Relaxed structures from a DFT study of these cases:
- Si on Zn's site with added H near the interface of amorphous Al2O3 on amorphous InGaZn4O7
- Si on Zn's site near the interface of amorphous Al2O3 on amorphous InGaZn4O7

They can include metastable forms and reference structures, such as a clean host or a free molecule. Learned potentials proposed many of the starting structures, and made any amorphous part.

A periodic cell (Al52Ga11HIn11O155SiZn43, net moment 1 μB), relaxed in r2SCAN:
274
Lattice="11 0 0 0 11 0 0 0 25.5228" pbc="T T T"
Al 3.607 1.35 0.032
Zn 3.537 4.374 0.04
Zn 0.534 1.308 0.215
O 5.48 3.854 0.165
O 8.553 7.765 0.195
Al 10.666 4.562 0.342
Zn 2.244 6.962 0.384
Zn 10.508 7.883 0.408
Zn 5.077 8.644 0.407
Ga 6.63 0.501 0.511
O 6.998 9.733 0.613
In 7.554 5.823 0.67
O 3.193 8.839 0.8
Zn 8.611 2.302 1.422
O 2.992 5.585 1.441
O 6.013 7.209 1.448
O 3.935 1.883 1.687
O 10.408 1.538 1.848
O 7.73 3.976 2.044
O 6.859 1.373 2.119
O 10.841 4.457 2.136
O 0.878 7.588 2.057
In 7.747 8.455 2.161
In 5.669 3.186 2.272
Zn 4.468 6.497 2.378
Zn 1.358 5.676 2.578
O 8.694 6.586 2.559
Zn 2.343 8.893 2.646
Zn 10.693 10.898 2.851
Ga 3.046 0.959 3.035
O 1.663 10.693 3.039
O 9.532 9.343 3.075
Zn 0.348 2.766 3.167
O 4.886 4.868 3.343
Zn 10.513 7.66 3.47
In 8.959 4.785 3.589
O 3.81 7.897 3.605
O 6.978 9.559 3.737
O 4.43 10.96 3.742
Zn 6.362 0.579 3.814
O 2.171 2.442 3.806
O 5.409 2.466 4.433
Zn 5.2 9.028 4.401
O 1.943 5.473 4.451
O 10.21 3.375 4.711
In 3.433 3.861 4.706
Ga 8.675 10.009 4.728
Zn 5.774 5.779 4.825
O 1.026 8.42 4.759
O 10.304 0.167 4.853
O 9.961 6.404 5.021
Zn 2.667 7.27 5.074
O 7.591 4.969 5.232
Zn 1.11 10.394 5.191
O 7.676 0.48 5.359
Zn 4.368 0.715 5.578
O 6.454 7.389 5.582
In 0.377 4.838 5.769
Zn 9.475 1.644 5.912
Ga 8.209 6.79 5.867
O 2.537 0.375 6.106
O 4.694 4.708 6.109
O 8.937 8.742 6.123
In 6.473 3.252 6.18
O 4.972 9.796 6.184
In 10.921 8.013 6.502
O 1.903 3.661 6.682
O 3.357 7.697 6.826
Zn 6.572 10.865 6.859
Zn 1.592 1.735 6.98
O 5.416 1.508 7.061
O 8.239 2.501 7.176
Zn 5.421 8.139 7.198
Zn 3.041 9.678 7.246
O 0.943 9.587 7.348
O 0.614 6.236 7.43
O 10.779 1.573 7.575
O 8.747 6.668 7.672
Zn 4.715 5.151 7.996
O 6.259 4.018 8.226
Zn 2.411 6.827 8.22
O 6.721 9.661 8.341
Zn 0.157 10.899 8.512
Zn 4.253 1.22 8.585
Zn 9.733 2.883 8.582
Ga 2.01 3.889 8.554
O 5.712 6.766 8.56
In 8.457 8.631 8.584
Zn 7.362 5.572 8.684
Zn 7.027 2.326 8.793
O 2.593 2.17 8.91
Zn 10.264 5.729 8.861
O 3.917 10.316 8.898
O 3.162 5.175 9.165
O 0.414 4.106 9.43
O 8.802 4.478 9.453
O 9.574 10.156 9.54
O 2.213 7.776 9.824
O 5.725 1.386 9.938
Zn 5.718 10.201 10.037
O 8.613 2.008 10.118
O 7.872 7.382 10.171
O 1.24 10.997 10.169
O 10.356 7.049 10.396
Zn 5.748 7.259 10.424
In 2.899 9.594 10.613
Ga 8.548 0.275 10.737
In 2.185 1.717 10.987
Ga 1.078 7.228 11.111
Ga 8.407 3.683 11.156
Zn 3.515 5.112 11.238
O 4.8 8.777 11.203
Zn 10.883 10.015 11.169
O 7.17 10.306 11.336
Ga 5.423 2.446 11.402
O 6.608 3.864 11.434
Zn 0.329 4.431 11.417
Si 8.926 6.914 11.409
O 3.721 3.183 11.522
O 3.506 0.278 11.77
O 9.513 5.23 11.855
O 5.007 6.128 11.911
O 0.587 2.615 12.02
H 7.593 6.459 12.022
O 1.101 8.821 12.011
O 1.688 5.743 12.068
O 9.719 0.166 12.183
O 9.234 8.159 12.507
O 8.554 2.674 12.887
Zn 6.541 5.33 12.871
Ga 10.176 1.774 12.976
Zn 4.705 7.791 12.961
Zn 7.625 9.388 12.961
O 5.659 1.569 13.122
Al 4.109 0.527 13.387
Zn 10.934 8.553 13.594
O 2.975 7.535 13.848
Zn 9.674 5.375 13.888
Zn 4.273 3.244 14.043
O 3.099 1.683 14.141
Ga 7.123 2.434 14.084
Al 1.985 6.067 14.075
O 6.309 8.224 14.123
Zn 1.485 2.774 14.151
O 2.741 4.449 14.239
O 7.93 5.912 14.156
O 6.107 4.003 14.336
O 0.231 6.751 14.285
O 4.209 9.984 14.305
O 0.122 1.302 14.404
O 10.758 3.932 14.393
O 7.222 10.515 14.58
O 1.177 9.647 14.72
Al 2.803 8.945 14.893
Al 7.5 7.271 15.139
Al 5.75 9.728 15.254
Al 0.352 0.012 15.503
O 7.794 1.849 15.721
Al 8.105 0.137 15.943
O 8.959 7.886 15.923
O 9.718 10.439 15.947
O 4.347 5.681 16.046
O 1.824 5.995 16.019
Al 10.795 3.851 16.128
Al 5.896 4.758 16.064
Al 0.209 6.733 16.108
O 4.541 3.217 16.158
Al 2.979 4.406 16.167
O 1.513 3.249 16.282
O 6.762 6.369 16.435
O 5.326 0.164 16.529
O 3.142 8.48 16.543
O 10.096 5.473 16.652
O 6.264 8.867 16.72
O 7.405 4.13 16.942
O 0.96 0.505 16.994
Al 9.728 9.004 16.992
Al 4.83 1.772 17.115
O 0.331 8.239 17.062
O 9.867 2.882 17.203
Al 1.611 1.977 17.528
Al 7.986 2.526 17.48
Al 8.478 5.411 17.543
Al 3.498 6.455 17.452
O 7.729 10.96 17.699
Al 1.927 8.69 17.811
Al 6.384 7.469 17.894
O 3.28 1.527 17.953
O 3.066 4.71 17.964
Al 6.059 10.238 17.969
O 6.173 2.324 18.191
O 4.969 6.593 18.523
O 2.389 7.217 18.612
O 7.757 6.611 18.668
O 9.484 9.422 18.699
O 1.079 2.909 18.932
O 2.2 10.047 18.859
O 8.798 1.873 19.04
Al 10.185 3.074 19.082
O 9.126 4.553 19.082
O 6.003 8.843 19.124
Al 8.931 0.121 19.238
O 5.078 0.134 19.317
Al 3.316 0.348 19.272
Al 2.495 4.16 19.516
Al 5.737 3.073 19.713
O 3.935 3.075 20.118
O 6.432 4.665 20.07
O 1.114 5.292 20.058
Al 5.175 5.904 20.13
Al 9.999 8.471 20.083
Al 8.184 5.603 20.178
O 0.724 8.408 20.173
O 10.667 0.252 20.276
Al 2.001 6.962 20.331
Al 1.168 10.141 20.44
O 9.396 6.937 20.511
Al 5.031 8.619 20.59
O 7.751 10.809 20.561
O 3.544 5.554 20.656
O 2.442 0.413 20.814
Al 6.094 0.321 20.851
O 10.494 3.039 20.934
O 3.301 8.318 20.986
O 5.911 2.045 21.147
O 5.843 7.14 21.224
Al 0.528 4.377 21.418
Al 10.723 1.44 21.666
O 9.493 9.167 21.653
O 5.287 9.974 21.669
Al 4.277 2.605 21.855
O 2.139 3.767 22.037
O 8.324 5.541 22.048
O 1.807 6.636 22.146
Al 9.016 7.285 22.216
Al 8.395 10.48 22.234
O 0.939 10.055 22.379
O 9.219 1.127 22.528
Al 3.255 5.319 22.516
Al 2.336 0.31 22.601
O 3.957 1.133 22.787
O 4.695 4.068 22.817
Al 2.954 8.057 22.76
O 1.047 1.608 22.931
O 6.828 0.305 23.015
O 10.751 4.814 22.967
O 7.62 7.921 23.04
Al 5.957 7.207 23.113
O 4.189 6.813 23.178
O 10.418 7.491 23.311
O 7.527 3.366 23.408
Al 8.927 4.569 23.351
Al 10.605 9.307 23.392
Al 5.06 10.553 23.396
O 3.247 9.832 23.499
Al 7.886 1.649 23.56
Al 0.803 6.346 23.67
Al 1.614 3.249 23.764
O 8.954 9.945 23.906
Al 6.015 4.202 24.013
O 2.252 5.076 24.092
O 5.744 8.862 24.119
O 6.508 5.865 24.237
O 1.923 7.854 24.244
Al 7.689 8.891 24.576
O 2.997 2.727 24.741
Al 2.111 9.561 25.025
O 5.035 0.403 25.094
O 0.369 3.137 25.105
O 9.055 4.727 25.131
O 0.286 9.539 25.102
O 8.012 1.466 25.285
O 0.332 6.125 25.435
O 2.166 0.316 25.503

A periodic cell (Al52Ga11HIn11O155SiZn43, charge +1), relaxed in r2SCAN:
274
Lattice="11 0 0 0 11 0 0 0 25.5228" pbc="T T T"
O 2.197 0.312 0.01
Al 3.639 1.345 0.06
Zn 3.583 4.386 0.06
Zn 0.573 1.326 0.192
O 5.527 3.875 0.185
O 8.582 7.759 0.198
Zn 2.296 6.934 0.339
Al 10.701 4.583 0.355
Zn 5.117 8.639 0.398
Ga 6.665 0.5 0.524
Zn 10.542 7.9 0.452
O 7.019 9.727 0.607
In 7.583 5.827 0.672
O 3.23 8.825 0.795
Zn 8.645 2.304 1.43
O 3.029 5.609 1.455
O 6.042 7.202 1.463
O 3.99 1.85 1.723
O 10.459 1.557 1.845
O 6.903 1.361 2.134
O 7.791 3.992 2.067
O 10.895 4.473 2.144
O 0.9 7.599 2.127
In 7.776 8.458 2.151
In 5.737 3.197 2.278
Zn 4.489 6.532 2.411
Zn 1.394 5.7 2.589
O 8.746 6.611 2.596
Zn 2.403 8.876 2.618
Zn 10.712 10.9 2.798
O 9.569 9.357 3.018
O 1.709 10.674 3.047
Ga 3.105 0.945 3.073
Zn 0.395 2.781 3.159
O 4.885 4.877 3.337
Zn 10.508 7.662 3.538
In 8.987 4.812 3.637
O 3.844 7.93 3.664
O 6.997 9.573 3.711
Zn 6.353 0.641 3.876
O 2.209 2.407 3.853
O 4.436 10.966 3.888
O 5.545 2.531 4.381
O 2 5.453 4.468
Zn 5.322 8.964 4.503
O 10.262 3.381 4.686
In 3.492 3.823 4.699
Ga 8.685 10.009 4.669
O 10.342 0.151 4.831
Zn 5.8 5.706 4.821
O 0.982 8.398 4.886
Zn 1.143 10.357 5.05
O 9.989 6.335 5.083
Zn 2.644 7.284 5.082
O 7.614 5.003 5.275
O 7.723 0.48 5.353
O 6.4 7.337 5.581
In 0.411 4.827 5.749
Zn 4.316 0.468 5.753
Zn 9.492 1.596 5.91
O 8.932 8.654 5.933
Ga 8.186 6.814 5.965
O 4.71 4.647 6.143
O 2.449 0.165 6.231
In 6.521 3.227 6.197
O 5.207 9.731 6.337
In 10.815 8.013 6.615
O 1.829 3.561 6.687
O 3.341 7.669 6.858
Zn 6.702 10.878 6.947
O 5.334 1.518 7.012
Zn 1.548 1.625 7.03
O 8.355 2.627 7.085
Zn 5.33 7.906 7.17
O 0.594 6.182 7.442
Zn 2.926 9.569 7.434
O 10.744 1.423 7.633
O 8.673 6.758 7.81
O 0.967 9.252 7.757
Zn 4.694 4.904 8.072
Zn 2.342 6.777 8.234
H 6.573 8.789 8.21
O 6.287 3.867 8.299
Ga 1.939 3.82 8.544
Zn 4.266 1.249 8.597
Zn 9.708 2.83 8.594
Zn 0.091 10.757 8.556
O 7.406 0.112 8.692
O 5.586 6.597 8.663
Zn 7.05 2.096 8.753
Zn 10.193 5.697 8.812
O 2.554 2.114 8.919
Zn 7.281 5.504 8.889
O 3.931 10.317 8.961
In 8.035 8.565 9.122
O 3.099 5.09 9.152
O 0.357 4.045 9.423
O 8.803 4.466 9.506
O 9.638 9.838 9.588
O 2.589 7.623 9.945
O 5.575 1.429 10.09
O 8.67 2.015 10.175
Ga 8.444 0.172 10.35
Zn 4.942 7.292 10.286
Zn 5.574 10.411 10.279
O 1.133 10.998 10.256
O 10.55 6.978 10.367
O 7.898 6.99 10.568
In 2.794 9.668 10.665
In 2.112 1.725 10.996
Ga 1.254 7.197 11.109
O 7.274 9.898 11.064
Ga 8.358 3.632 11.151
Zn 10.759 9.931 11.247
Zn 3.422 5.071 11.306
O 4.685 8.885 11.302
O 6.568 3.942 11.433
Zn 0.29 4.405 11.403
Si 9.253 6.866 11.439
Ga 5.346 2.552 11.472
O 3.62 3.194 11.579
O 3.449 0.329 11.817
O 9.52 5.267 11.921
O 4.878 6.167 11.935
O 0.489 2.592 12.011
O 1.153 8.807 11.961
O 9.457 0.088 12.081
O 1.656 5.694 12.102
O 9.404 8.142 12.472
Zn 6.434 5.392 12.805
Ga 10.056 1.648 12.851
O 8.524 2.722 12.901
Zn 7.739 9.517 12.898
Zn 4.711 7.851 13.017
O 5.598 1.633 13.176
Al 4.035 0.57 13.437
Zn 0.043 8.528 13.618
O 7.901 6.175 13.781
O 2.956 7.548 13.87
Zn 9.579 5.344 13.958
Ga 7.108 2.479 14.113
Zn 1.385 2.773 14.135
Zn 4.248 3.246 14.106
Al 1.985 6.066 14.122
O 6.32 8.336 14.073
O 3.019 1.706 14.201
O 0.024 1.263 14.303
O 6.133 4.078 14.336
O 2.714 4.443 14.26
O 0.236 6.733 14.302
O 4.199 10.02 14.327
O 10.723 3.973 14.448
O 7.256 10.595 14.527
O 1.2 9.677 14.708
Al 2.816 8.962 14.923
Al 7.498 7.343 15.042
Al 5.784 9.789 15.218
Al 0.333 0.037 15.465
O 7.786 1.892 15.738
O 8.982 7.891 15.848
Al 8.116 0.181 15.936
O 9.711 10.448 15.935
O 4.325 5.684 16.034
Al 5.888 4.793 16.061
O 1.825 6.009 16.054
Al 0.21 6.749 16.117
O 4.559 3.226 16.155
Al 10.801 3.871 16.172
Al 2.967 4.406 16.18
O 1.502 3.256 16.291
O 6.754 6.401 16.297
O 5.355 0.192 16.512
O 3.141 8.482 16.565
O 10.101 5.496 16.675
O 6.319 8.904 16.674
O 0.951 0.539 16.947
O 7.406 4.171 16.953
Al 9.716 9.007 16.967
Al 4.843 1.785 17.125
O 0.328 8.256 17.058
O 9.851 2.915 17.233
Al 3.483 6.467 17.439
Al 1.618 1.98 17.531
Al 7.975 2.548 17.503
Al 8.529 5.384 17.586
O 7.74 10.999 17.693
Al 6.391 7.471 17.821
Al 1.919 8.697 17.832
O 3.288 1.532 17.951
O 3.071 4.71 17.968
Al 6.079 10.252 17.952
O 6.177 2.353 18.2
O 4.988 6.582 18.471
O 7.753 6.609 18.609
O 2.393 7.221 18.62
O 9.484 9.439 18.679
O 1.084 2.909 18.938
O 2.193 10.074 18.852
O 8.796 1.892 19.065
Al 10.192 3.077 19.116
O 9.14 4.566 19.124
O 5.989 8.84 19.077
Al 8.941 0.138 19.238
O 5.095 0.146 19.305
Al 3.33 0.357 19.275
Al 2.506 4.164 19.521
Al 5.745 3.095 19.726
O 3.944 3.084 20.127
O 6.441 4.69 20.072
O 1.128 5.29 20.073
Al 5.182 5.932 20.101
Al 10.002 8.502 20.074
Al 8.169 5.629 20.185
O 0.729 8.417 20.168
O 10.682 0.262 20.278
Al 2.014 6.966 20.338
Al 1.18 10.152 20.447
O 9.352 6.983 20.485
Al 5.048 8.642 20.574
O 7.765 10.811 20.561
O 3.562 5.569 20.652
Al 6.112 0.338 20.843
O 2.462 0.419 20.821
O 10.52 3.039 20.959
O 3.317 8.335 20.979
O 5.925 2.059 21.151
O 5.864 7.16 21.201
Al 0.554 4.377 21.44
Al 10.749 1.438 21.685
O 9.518 9.186 21.656
O 5.305 9.992 21.661
Al 4.291 2.617 21.866
O 2.169 3.775 22.061
O 8.358 5.555 22.05
O 1.831 6.644 22.151
Al 9.036 7.303 22.207
Al 8.412 10.489 22.239
O 0.957 10.069 22.385
O 9.241 1.13 22.538
Al 3.283 5.333 22.521
Al 2.362 0.318 22.608
O 3.976 1.148 22.802
O 4.718 4.077 22.832
Al 2.98 8.072 22.754
O 6.85 0.316 23.021
O 1.075 1.615 22.957
O 10.78 4.831 22.982
O 7.641 7.934 23.032
Al 5.98 7.22 23.101
O 4.215 6.829 23.17
O 10.438 7.502 23.302
O 7.558 3.378 23.42
Al 8.955 4.585 23.358
Al 10.625 9.316 23.4
Al 5.088 10.567 23.398
O 3.271 9.845 23.503
Al 7.91 1.658 23.57
Al 0.818 6.363 23.669
Al 1.655 3.261 23.787
O 8.976 9.951 23.914
Al 6.045 4.215 24.018
O 2.29 5.095 24.112
O 5.765 8.87 24.112
O 6.532 5.881 24.237
O 1.946 7.87 24.237
Al 7.716 8.89 24.575
O 3.024 2.734 24.788
Al 2.138 9.565 25.029
O 5.067 0.409 25.104
O 0.398 3.158 25.114
O 9.088 4.742 25.142
O 0.312 9.543 25.118
O 8.043 1.472 25.296
O 0.364 6.152 25.449

A periodic cell (Al52Ga11HIn11O155SiZn43, charge +3), relaxed in r2SCAN:
274
Lattice="11 0 0 0 11 0 0 0 25.5228" pbc="T T T"
O 2.198 0.304 0.047
Al 3.632 1.345 0.034
Zn 3.583 4.354 0.052
Zn 0.563 1.312 0.183
O 5.534 3.887 0.168
Zn 2.369 6.869 0.238
O 8.572 7.748 0.217
Al 10.689 4.581 0.352
Zn 10.55 7.896 0.419
Zn 5.106 8.654 0.394
Ga 6.665 0.505 0.503
In 7.548 5.827 0.629
O 7.014 9.732 0.618
O 3.217 8.794 0.783
Zn 8.639 2.339 1.386
O 3.02 5.585 1.453
O 6.044 7.205 1.457
O 3.975 1.906 1.689
O 10.437 1.58 1.846
O 6.891 1.388 2.115
O 7.774 4.018 2.057
O 0.851 7.621 2.116
In 5.723 3.208 2.249
O 10.854 4.491 2.157
In 7.757 8.465 2.159
Zn 4.482 6.525 2.371
Zn 1.365 5.742 2.545
Zn 2.352 8.873 2.586
O 8.752 6.661 2.688
Zn 10.682 10.923 2.787
Ga 3.069 0.978 3.003
O 1.685 10.7 3.016
O 9.54 9.388 3.057
Zn 0.368 2.801 3.16
O 4.938 4.895 3.331
Zn 10.472 7.667 3.495
In 8.979 4.816 3.618
O 3.815 7.913 3.619
O 6.972 9.569 3.743
Zn 6.359 0.601 3.803
O 2.191 2.436 3.83
O 4.418 10.993 3.796
O 5.447 2.495 4.415
O 1.973 5.492 4.443
Zn 5.204 9.041 4.399
In 3.473 3.887 4.625
O 10.242 3.408 4.73
Ga 8.699 10.018 4.694
O 10.339 0.188 4.846
Zn 5.812 5.799 4.819
O 1.049 8.463 4.844
Zn 1.171 10.437 5.008
O 10 6.404 5.132
Zn 2.684 7.293 5.09
O 7.706 0.487 5.347
O 7.622 5.01 5.282
Zn 4.314 0.651 5.633
O 6.455 7.386 5.646
In 0.417 4.877 5.753
Zn 9.472 1.63 5.904
Ga 8.231 6.859 5.926
O 8.961 8.724 6.046
In 6.472 3.27 6.136
O 4.676 4.726 6.086
O 2.468 0.287 6.197
O 4.965 9.775 6.213
In 10.916 8.069 6.546
O 1.822 3.621 6.703
Zn 6.603 10.804 6.785
O 3.369 7.661 6.877
Zn 1.507 1.7 6.99
O 5.428 1.472 7.062
O 8.245 2.536 7.15
Zn 5.409 8.104 7.205
Zn 2.983 9.622 7.296
O 0.611 6.247 7.465
O 10.723 1.466 7.637
O 8.71 6.756 7.817
O 0.979 9.34 7.753
Zn 4.692 5.192 7.961
O 6.22 4.014 8.187
Zn 2.345 6.894 8.288
O 6.768 9.608 8.305
Zn 4.184 1.283 8.531
Ga 1.986 3.89 8.545
Zn 9.715 2.83 8.589
O 5.761 6.779 8.647
Zn 0.102 10.816 8.599
Zn 6.984 2.3 8.704
Zn 7.35 5.494 8.681
O 2.54 2.165 8.932
Zn 10.272 5.713 8.854
In 8.355 8.519 8.946
O 3.912 10.332 8.939
O 3.146 5.174 9.142
O 0.393 4.104 9.433
O 8.815 4.454 9.467
O 9.514 10.095 9.688
Zn 5.731 10.389 9.773
O 5.679 1.429 9.902
O 2.498 7.708 10.004
O 8.514 1.97 10.085
O 1.174 0.041 10.27
O 10.44 7.105 10.38
Zn 5.641 7.162 10.492
O 7.815 7.161 10.591
In 2.834 9.674 10.637
Ga 8.466 0.277 10.787
In 2.147 1.757 11.03
Ga 8.335 3.636 11.105
Zn 3.444 5.107 11.208
Ga 1.172 7.275 11.153
O 6.543 3.916 11.349
O 7.067 10.2 11.26
Ga 5.375 2.465 11.389
Zn 0.303 4.442 11.405
O 4.808 8.752 11.396
Zn 10.844 10.153 11.384
O 3.682 3.196 11.515
Si 9.168 6.935 11.487
H 5.485 9.386 11.698
O 3.527 0.298 11.768
O 9.478 5.32 11.88
O 0.514 2.644 12.014
O 4.947 6.099 11.964
O 1.104 8.87 12.03
O 1.656 5.733 12.063
O 9.552 0.244 12.29
O 9.312 8.208 12.529
O 8.463 2.735 12.831
Zn 6.468 5.253 12.841
Zn 7.721 9.472 12.994
O 5.654 1.573 13.085
Ga 10.117 1.915 13.093
Zn 4.696 7.592 13.214
Al 4.111 0.518 13.401
O 7.894 6.16 13.749
Zn 10.984 8.515 13.671
Zn 9.566 5.299 13.947
O 2.905 7.51 13.869
Ga 7.084 2.415 14.09
Zn 4.262 3.254 14.09
Al 1.932 6.027 14.095
O 6.299 8.287 14.096
O 3.128 1.674 14.16
Zn 1.497 2.699 14.195
O 2.674 4.402 14.22
O 0.165 6.656 14.24
O 0.2 1.192 14.312
O 6.12 4.017 14.343
O 4.196 9.972 14.317
O 10.522 3.73 14.371
O 7.212 10.567 14.548
O 1.181 9.603 14.772
Al 2.806 8.924 14.938
Al 7.504 7.296 15.056
Al 5.757 9.762 15.264
Al 0.335 10.979 15.513
O 7.81 1.864 15.688
O 9.027 7.822 15.82
Al 8.11 0.154 15.933
O 9.692 10.394 15.903
O 4.294 5.673 15.995
O 1.747 5.955 15.986
Al 10.721 3.756 16.118
Al 5.854 4.746 16.088
Al 0.133 6.703 16.084
O 4.531 3.215 16.154
Al 2.916 4.409 16.169
O 1.456 3.219 16.253
O 6.741 6.354 16.288
O 5.328 0.153 16.524
O 10.039 5.396 16.563
O 3.148 8.417 16.569
O 6.393 8.889 16.683
O 0.896 0.51 17.003
O 7.377 4.112 16.956
Al 9.708 8.965 16.97
Al 4.81 1.763 17.122
O 0.309 8.19 17.062
O 9.819 2.825 17.234
Al 3.51 6.458 17.446
Al 1.586 1.961 17.542
Al 7.943 2.477 17.522
Al 8.505 5.329 17.565
O 7.734 0.052 17.688
Al 6.403 7.451 17.831
Al 1.904 8.648 17.841
O 3.259 1.509 17.937
O 3.042 4.707 17.939
Al 6.088 10.249 17.978
O 6.144 2.323 18.192
O 5.011 6.531 18.455
O 7.774 6.589 18.578
O 2.405 7.185 18.62
O 9.451 9.43 18.663
O 2.202 10.04 18.835
O 1.064 2.916 18.922
O 8.759 1.898 19.114
Al 10.176 3.057 19.123
O 9.158 4.56 19.097
O 5.962 8.815 19.065
O 5.09 0.132 19.312
Al 8.945 0.141 19.26
Al 3.324 0.332 19.265
Al 2.495 4.163 19.504
Al 5.737 3.082 19.722
O 3.932 3.087 20.106
O 6.451 4.676 20.059
O 1.122 5.279 20.07
Al 5.186 5.911 20.107
O 0.716 8.403 20.127
Al 9.986 8.496 20.062
Al 8.181 5.611 20.172
O 10.668 0.249 20.259
Al 2.005 6.949 20.336
Al 1.174 10.134 20.428
O 9.335 6.981 20.476
O 3.557 5.566 20.645
Al 5.027 8.634 20.572
O 7.746 10.784 20.554
O 2.443 0.415 20.799
Al 6.101 0.333 20.866
O 10.52 3.025 20.959
O 3.293 8.332 20.97
O 5.904 2.057 21.149
O 5.85 7.154 21.196
Al 0.555 4.362 21.436
Al 10.74 1.421 21.68
O 9.516 9.178 21.651
O 5.287 9.976 21.663
Al 4.26 2.619 21.853
O 8.366 5.54 22.039
O 2.171 3.764 22.063
O 1.816 6.634 22.145
Al 9.022 7.293 22.2
Al 8.395 10.468 22.235
O 0.952 10.052 22.36
O 9.228 1.111 22.521
Al 3.278 5.335 22.517
Al 2.35 0.308 22.588
Al 2.956 8.078 22.743
O 3.962 1.14 22.787
O 4.709 4.08 22.814
O 6.832 0.314 23.001
O 1.061 1.599 22.958
O 10.786 4.81 22.986
O 7.63 7.929 23.029
Al 5.965 7.227 23.092
O 4.197 6.841 23.169
Al 8.957 4.57 23.348
O 10.419 7.492 23.305
O 7.554 3.374 23.404
Al 10.613 9.312 23.384
Al 5.071 10.562 23.393
Al 7.9 1.653 23.545
O 3.255 9.845 23.505
Al 0.797 6.356 23.658
Al 1.636 3.255 23.781
O 8.961 9.941 23.91
Al 6.04 4.212 23.988
O 2.293 5.102 24.116
O 5.764 8.873 24.116
O 6.516 5.88 24.215
O 1.917 7.875 24.221
Al 7.708 8.88 24.576
O 3.017 2.725 24.756
Al 2.126 9.56 25.03
O 5.062 0.406 25.1
O 0.397 3.154 25.128
O 9.076 4.735 25.138
O 0.299 9.558 25.102
O 8.037 1.475 25.276
O 0.368 6.142 25.448
